Relaxed crystal structures

KCdSb (P4/nmm), relaxed in HSEsol:
{"group": "P4/nmm", "origin": 2, "cell": {"a": 4.756, "c": 8.242}, "sites": [["K", "2c", 0.25, 0.25, 0.3435], ["Cd", "2a", 0.75, 0.25, 0], ["Sb", "2c", 0.25, 0.25, 0.7906]]}

KHgSb (P63/mmc), relaxed in HSEsol:
{"group": "P6_3/mmc", "cell": {"a": 4.788, "c": 10.237}, "sites": [["K", "2a", 0, 0, 0], ["Hg", "2d", "1/3", "2/3", 0.75], ["Sb", "2c", "1/3", "2/3", 0.25]]}

KSnSb (P63mc), relaxed in HSEsol:
{"group": "P6_3mc", "cell": {"a": 4.351, "c": 13.024}, "sites": [["K", "2b", "1/3", "2/3", 0.795], ["Sn", "2a", 0, 0, -0.0025], ["Sb", "2b", "1/3", "2/3", 0.1051]]}

KCdInSb2 (I-4m2), relaxed in HSEsol:
{"group": "I-4m2", "cell": {"a": 4.557, "c": 15.402}, "sites": [["K", "2a", 0, 0, 0], ["Cd", "2c", 0, 0.5, 0.25], ["In", "2d", 0, 0.5, 0.75], ["Sb", "4e", 0, 0, 0.3678]]}

RbK2Cd3Sb3 (P-62m), relaxed in HSEsol:
{"group": "P-62m", "cell": {"a": 8.244, "c": 5.398}, "sites": [["Rb", "1a", 0, 0, 0], ["K", "2c", "1/3", "2/3", 0], ["Cd", "3g", 0.3332, 0, 0.5], ["Sb", "3g", 0.6654, 0, 0.5]]}

KCdSb (P-6m2), relaxed in HSEsol:
{"group": "P-6m2", "cell": {"a": 4.752, "c": 5.304}, "sites": [["K", "1a", 0, 0, 0], ["Cd", "1d", "1/3", "2/3", 0.5], ["Sb", "1f", "2/3", "1/3", 0.5]]}

K2AuInSb2 (Pmm2), relaxed in HSEsol:
{"group": "Pmm2", "cell": {"a": 4.678, "b": 5.319, "c": 8.166}, "sites": [["K", "1c", 0.5, 0, 0.164], ["K", "1a", 0, 0, 0.7128], ["Au", "1b", 0, 0.5, 0.0099], ["In", "1d", 0.5, 0.5, 0.5235], ["Sb", "1b", 0, 0.5, 0.3367], ["Sb", "1d", 0.5, 0.5, 0.857]]}

K3HgCd2Sb3 (P-62m), relaxed in HSEsol:
{"group": "P-62m", "cell": {"a": 8.223, "c": 5.291}, "sites": [["K", "3f", 0.6725, 0, 0], ["Hg", "1b", 0, 0, 0.5], ["Cd", "2d", "1/3", "2/3", 0.5], ["Sb", "3g", 0.3337, 0, 0.5]]}

RbK2Cd3Sb3 (P-6m2), relaxed in HSEsol:
{"group": "P-6m2", "cell": {"a": 4.775, "c": 15.777}, "sites": [["Rb", "1a", 0, 0, 0], ["K", "2g", 0, 0, 0.3381], ["Cd", "2h", "1/3", "2/3", 0.1784], ["Sb", "2i", "2/3", "1/3", 0.1752], ["Sb", "1d", "1/3", "2/3", 0.5], ["Cd", "1f", "2/3", "1/3", 0.5]]}

RbK2Cd3Sb3 (R32), relaxed in HSEsol:
{"group": "R32", "cell": {"a": 8.245, "c": 16.191}, "sites": [["Rb", "3a", 0, 0, 0], ["K", "6c", 0, 0, 0.3333], ["Cd", "9e", 0.3335, 0, 0.5], ["Sb", "9e", 0.6674, 0, 0.5]]}
